Relaxed surfaces of CaCo2Si3 (I4/mmm)

Miller indices refer to the conventional cell with roughly a = 4.0 Å, c = 23.2 Å. A slab's termination, or an adsorbate's site, needn't be the most stable one. Unless it was free, the lattice is the bulk crystal's, which may come from another functional.

A (001) slab with CO added as an adsorbate (CCa4Co8OSi12), relaxed in RPBE with the first 17 atoms held:
26
Lattice="5.5888 0 0 0 5.5888 0 0 0 27.0459" pbc="T T F"
Ca 0 0 6.387
Si 2.794 0 7.518
Si 0 2.794 7.522
Co 1.409 1.408 8.632
Co 4.18 1.408 8.632
Co 1.409 4.181 8.632
Co 4.18 4.181 8.632
Si 0 0 9.871
Si 2.794 2.794 9.871
Ca 2.794 0 11.052
Ca 0 2.794 11.052
Co 0 0 12.344
Co 2.794 2.794 12.344
Si 1.397 1.397 13.48
Si 4.192 1.397 13.48
Si 1.397 4.192 13.48
Si 4.192 4.192 13.48
Si 1.421 1.339 15.854
Si 4.169 1.338 15.854
Si 1.414 4.244 15.861
Si 4.176 4.246 15.861
Co 2.796 2.788 16.816
Co 0.001 5.574 17.052
Ca 5.588 2.725 18.248
C 0.008 5.314 18.771
O 0.014 4.789 19.862

A (001) slab with CO added as an adsorbate (CCa4Co8OSi12), relaxed in RPBE with the first 17 atoms held:
26
Lattice="5.5888 0 0 0 5.5888 0 0 0 27.0459" pbc="T T F"
Ca 0 0 6.387
Si 2.794 0 7.518
Si 0 2.794 7.522
Co 1.409 1.408 8.632
Co 4.18 1.408 8.632
Co 1.409 4.181 8.632
Co 4.18 4.181 8.632
Si 0 0 9.871
Si 2.794 2.794 9.871
Ca 2.794 0 11.052
Ca 0 2.794 11.052
Co 0 0 12.344
Co 2.794 2.794 12.344
Si 1.397 1.397 13.48
Si 4.192 1.397 13.48
Si 1.397 4.192 13.48
Si 4.192 4.192 13.48
Si 1.459 1.378 15.858
Si 4.13 1.378 15.858
Si 1.459 4.211 15.858
Si 4.13 4.211 15.858
Co 0 0 16.814
Co 2.794 2.794 17.062
Ca 0 2.794 18.211
C 2.794 2.794 18.806
O 2.794 2.794 20.006

A (001) slab with CO added as an adsorbate (CCa4Co8OSi12), relaxed in RPBE with the first 17 atoms held:
26
Lattice="5.5888 0 0 0 5.5888 0 0 0 27.0459" pbc="T T F"
Ca 0 0 6.387
Si 2.794 0 7.518
Si 0 2.794 7.522
Co 1.409 1.408 8.632
Co 4.18 1.408 8.632
Co 1.409 4.181 8.632
Co 4.18 4.181 8.632
Si 0 0 9.871
Si 2.794 2.794 9.871
Ca 2.794 0 11.052
Ca 0 2.794 11.052
Co 0 0 12.344
Co 2.794 2.794 12.344
Si 1.397 1.397 13.48
Si 4.192 1.397 13.48
Si 1.397 4.192 13.48
Si 4.192 4.192 13.48
Si 1.459 1.375 15.854
Si 4.137 1.383 15.862
Si 1.458 4.215 15.854
Si 4.137 4.207 15.862
Co 0.006 0.001 16.813
Co 2.809 2.795 17.057
Ca 0.07 2.796 18.25
C 3.07 2.796 18.775
O 3.597 2.797 19.866
